Relaxed structures from a DFT study of one K atom on free-standing monolayer 1H-WSe2 with two neighbouring Se vacancies in the upper face

They can include metastable forms and reference structures, such as a clean host or a free molecule. Learned potentials proposed many of the starting structures, and made any amorphous part.

A slab (KSe52W27, net moment 1 μB), relaxed in r2SCAN+rVV10:
80
Lattice="14.8463 8.5715 0 -14.8463 8.5715 0 0 0 17" pbc="T T F"
Se -0.885 1.465 5.937
Se 0.789 15.676 5.96
Se 2.421 1.435 6.179
Se -2.515 4.32 6.177
Se 0.819 4.3 6.18
Se -10.753 7.176 6.198
Se -0.845 7.187 6.236
Se 12.408 7.189 6.155
Se 0.814 10.006 6.249
Se 10.714 10.04 6.199
Se 2.482 12.829 6.164
Se -0.835 12.857 6.189
Se 5.781 12.861 6.242
Se -5.794 4.311 6.254
Se 4.111 4.269 6.299
Se 7.414 4.304 6.317
Se 2.475 7.142 6.271
Se 5.777 7.138 6.306
Se -7.45 7.181 6.277
Se -4.154 7.183 6.271
Se 9.089 7.168 6.278
Se -9.117 10.032 6.302
Se -5.8 10.039 6.31
Se -2.497 10.034 6.272
Se 4.128 9.989 6.269
Se 7.424 10.003 6.273
Se -4.12 12.897 6.28
W 14.181 8.239 7.63
W 0.621 2.323 7.744
W 0.86 13.896 7.742
W -2.366 2.377 7.759
W -0.844 5.236 7.848
W -12.587 8.029 7.752
W 4.022 2.348 7.94
W -4.131 5.249 7.905
W 2.436 5.217 7.919
W -7.442 5.261 7.924
W -9.133 8.114 7.926
W -2.487 8.121 7.928
W 0.812 8.103 7.918
W 10.807 8.157 7.872
W -0.817 10.987 7.908
W 2.462 10.972 7.901
W 5.771 10.967 7.929
W 9.089 10.979 7.912
W 4.086 13.828 7.852
W -2.406 13.891 7.872
W 5.751 5.236 7.975
W 9.092 5.276 7.958
W -5.798 8.118 7.955
W 4.113 8.098 7.951
W 7.443 8.113 7.954
W -7.459 10.971 7.978
W -4.122 10.998 7.954
Se 12.666 7.347 9.447
Se 2.124 1.288 9.487
Se -2.427 4.217 9.506
Se 0.724 4.17 9.498
Se -10.912 7.164 9.493
Se 10.869 10.049 9.509
Se 2.424 12.95 9.509
Se -0.739 12.987 9.507
Se -5.773 4.304 9.582
Se 4.051 4.252 9.61
Se 7.427 4.315 9.633
Se -4.125 7.143 9.593
Se -0.837 7.117 9.56
Se 2.44 7.124 9.593
Se -7.478 7.16 9.599
Se 5.774 7.16 9.621
Se 9.167 7.208 9.586
Se -9.164 9.995 9.614
Se -5.78 10.029 9.623
Se -2.458 10.038 9.595
Se 0.819 10.021 9.575
Se 4.105 10.03 9.59
Se 7.447 10.032 9.597
Se -4.047 12.945 9.585
Se 5.726 12.896 9.563
K 0.855 15.632 11.063

A slab (KSe52W27, net moment 1 μB), relaxed in r2SCAN+rVV10:
80
Lattice="14.8463 8.5715 0 -14.8463 8.5715 0 0 0 17" pbc="T T F"
Se 0.835 15.651 5.936
Se -0.867 1.423 5.961
Se -5.766 4.281 6.25
Se -2.487 4.313 6.166
Se 0.847 4.251 6.198
Se -10.706 7.139 6.181
Se -0.81 7.154 6.242
Se -12.386 9.959 6.18
Se 10.726 9.999 6.191
Se -0.787 12.836 6.198
Se 2.492 12.811 6.176
Se 5.809 12.826 6.237
Se -2.408 15.729 6.155
Se 4.137 4.239 6.303
Se 2.502 7.108 6.278
Se 5.802 7.107 6.311
Se 9.117 7.134 6.28
Se -7.416 7.151 6.272
Se -4.123 7.159 6.27
Se -9.086 10.005 6.3
Se -5.769 10.012 6.307
Se -2.463 10.006 6.273
Se 0.845 9.977 6.254
Se 4.152 9.961 6.272
Se 7.449 9.971 6.273
Se -7.404 12.847 6.318
Se -4.087 12.866 6.279
W -0.612 16.739 7.63
W -2.372 2.376 7.743
W -12.517 7.956 7.744
W 0.667 2.239 7.753
W 4.119 13.801 7.848
W 0.883 13.911 7.758
W -7.415 5.23 7.918
W -4.106 5.225 7.902
W -0.82 5.204 7.853
W 2.468 5.184 7.927
W -9.102 8.08 7.92
W -2.455 8.093 7.929
W 0.843 8.075 7.924
W 10.836 8.121 7.873
W -10.794 10.888 7.94
W 2.488 10.948 7.905
W 5.797 10.937 7.928
W 9.114 10.949 7.909
W -0.786 10.961 7.912
W -2.371 13.858 7.871
W 5.78 5.205 7.979
W -5.769 8.092 7.951
W 4.14 8.07 7.955
W 7.471 8.082 7.955
W -7.428 10.941 7.976
W -4.091 10.968 7.954
W -5.723 13.814 7.959
Se -2.142 15.874 9.447
Se 0.756 4.12 9.494
Se -2.411 4.204 9.51
Se -10.866 7.121 9.497
Se -12.662 9.776 9.487
Se 10.886 10.017 9.508
Se 2.446 12.94 9.506
Se -0.701 12.967 9.508
Se 4.082 4.217 9.615
Se -5.75 4.277 9.576
Se -7.449 7.13 9.594
Se -4.099 7.119 9.591
Se -0.807 7.09 9.563
Se 2.47 7.095 9.6
Se 5.803 7.13 9.624
Se 9.195 7.173 9.586
Se -9.131 9.961 9.611
Se -5.751 10 9.622
Se -2.427 10.012 9.597
Se 0.849 9.999 9.582
Se 4.132 10.006 9.594
Se 7.472 10.002 9.596
Se -7.388 12.854 9.633
Se -4.012 12.913 9.586
Se 5.752 12.867 9.56
K -0.871 1.503 11.064

A slab (KSe52W27, net moment 1 μB), relaxed in r2SCAN+rVV10:
80
Lattice="14.8463 8.5715 0 -14.8463 8.5715 0 0 0 17" pbc="T T F"
K 13.893 8.022 5.422
Se -0.87 1.471 7.899
Se 0.839 15.654 7.899
Se 2.455 1.418 8.115
Se -2.498 4.326 8.115
Se 0.846 4.287 8.13
Se -10.711 7.161 8.13
Se 12.425 7.174 8.121
Se 10.72 10.03 8.137
Se -0.8 12.841 8.137
Se 2.497 12.817 8.115
Se -5.775 4.302 8.197
Se 4.134 4.261 8.244
Se 2.496 7.131 8.22
Se -7.423 7.168 8.22
Se -4.132 7.175 8.217
Se -0.819 7.173 8.185
Se 9.104 7.154 8.224
Se -9.09 10.022 8.244
Se -2.475 10.018 8.218
Se 0.838 9.991 8.197
Se 4.147 9.978 8.217
Se 7.438 9.991 8.218
Se 5.801 12.848 8.185
Se -4.1 12.88 8.224
Se 7.436 4.294 8.265
Se 5.794 7.126 8.255
Se -5.778 10.027 8.255
W 14.232 8.217 9.575
W 0.658 2.294 9.687
W -2.37 2.388 9.695
W -12.531 7.996 9.687
W 0.883 13.897 9.695
W -4.111 5.241 9.848
W -0.824 5.218 9.793
W 10.818 8.152 9.816
W 2.483 10.963 9.848
W 4.107 13.821 9.793
W -2.378 13.865 9.816
W 4.044 2.336 9.877
W -7.422 5.25 9.867
W 2.46 5.206 9.866
W 5.772 5.224 9.922
W 9.117 5.264 9.904
W -9.108 8.1 9.866
W -5.776 8.107 9.9
W -2.464 8.108 9.874
W 0.835 8.091 9.867
W 4.133 8.088 9.9
W 7.462 8.101 9.899
W -7.436 10.959 9.922
W -4.1 10.984 9.899
W -0.796 10.974 9.852
W 5.789 10.956 9.874
W 9.105 10.968 9.852
Se 2.154 1.244 11.419
Se 0.749 4.141 11.439
Se -10.886 7.151 11.439
Se 12.703 7.334 11.37
Se -2.41 4.207 11.454
Se -5.754 4.293 11.524
Se -7.458 7.148 11.543
Se -4.104 7.132 11.539
Se -0.814 7.101 11.506
Se 2.461 7.111 11.543
Se 9.189 7.197 11.532
Se -2.435 10.027 11.542
Se 0.84 10.014 11.524
Se 4.124 10.023 11.54
Se 7.466 10.021 11.542
Se 10.887 10.042 11.452
Se -4.019 12.932 11.532
Se 5.742 12.888 11.507
Se -0.707 12.98 11.452
Se 2.438 12.953 11.454
Se 4.071 4.233 11.555
Se 7.45 4.302 11.578
Se 5.795 7.148 11.569
Se -9.145 9.981 11.555
Se -5.759 10.017 11.569

A slab (KSe52W27, net moment 1 μB), relaxed in r2SCAN+rVV10:
80
Lattice="14.8463 8.5715 0 -14.8463 8.5715 0 0 0 17" pbc="T T F"
K 0.998 0.579 5.43
Se -0.907 1.446 7.884
Se 0.798 15.638 7.884
Se 2.444 1.413 8.136
Se -2.518 4.319 8.104
Se 0.825 4.278 8.119
Se -10.731 7.15 8.118
Se 12.415 7.17 8.088
Se 10.703 10.021 8.13
Se -0.817 12.834 8.131
Se 2.479 12.806 8.105
Se -5.791 4.293 8.188
Se 4.121 4.256 8.237
Se 2.481 7.123 8.212
Se 5.782 7.12 8.247
Se 9.094 7.147 8.215
Se -7.439 7.162 8.212
Se -4.149 7.17 8.207
Se -0.837 7.169 8.175
Se -9.101 10.016 8.237
Se -5.791 10.023 8.246
Se -2.49 10.015 8.21
Se 0.821 9.984 8.189
Se 4.133 9.968 8.208
Se 7.426 9.982 8.21
Se 5.788 12.837 8.175
Se -4.112 12.877 8.215
Se 7.423 4.288 8.257
W 14.2 8.2 9.562
W 0.617 2.293 9.68
W -2.382 2.382 9.685
W -12.553 7.962 9.68
W 0.87 13.893 9.686
W -4.128 5.235 9.839
W -0.842 5.215 9.782
W 10.814 8.141 9.803
W -0.811 10.967 9.846
W 2.468 10.953 9.839
W 9.09 10.96 9.846
W 4.093 13.809 9.782
W -2.391 13.869 9.803
W 4.041 2.335 9.875
W -7.438 5.242 9.857
W 2.443 5.195 9.857
W 5.758 5.218 9.914
W 9.103 5.258 9.895
W -9.127 8.092 9.856
W -5.792 8.102 9.89
W -2.481 8.103 9.865
W 0.818 8.084 9.857
W 4.119 8.079 9.891
W 7.45 8.094 9.891
W 5.775 10.947 9.865
W -7.45 10.952 9.914
W -4.114 10.98 9.891
Se 2.131 1.232 11.398
Se 0.727 4.135 11.431
Se -2.427 4.202 11.444
Se -10.903 7.137 11.431
Se 12.687 7.327 11.368
Se 10.875 10.033 11.442
Se 2.424 12.943 11.444
Se -0.722 12.976 11.442
Se 4.056 4.23 11.55
Se -5.77 4.286 11.516
Se -7.475 7.141 11.532
Se -4.121 7.126 11.53
Se -0.832 7.095 11.497
Se 2.445 7.103 11.532
Se 9.179 7.191 11.521
Se -9.157 9.972 11.55
Se -2.451 10.022 11.534
Se 0.825 10.006 11.516
Se 4.109 10.014 11.53
Se 7.452 10.013 11.534
Se -4.031 12.929 11.521
Se 5.727 12.879 11.497
Se 7.437 4.296 11.57
Se 5.782 7.141 11.561
Se -5.773 10.011 11.561
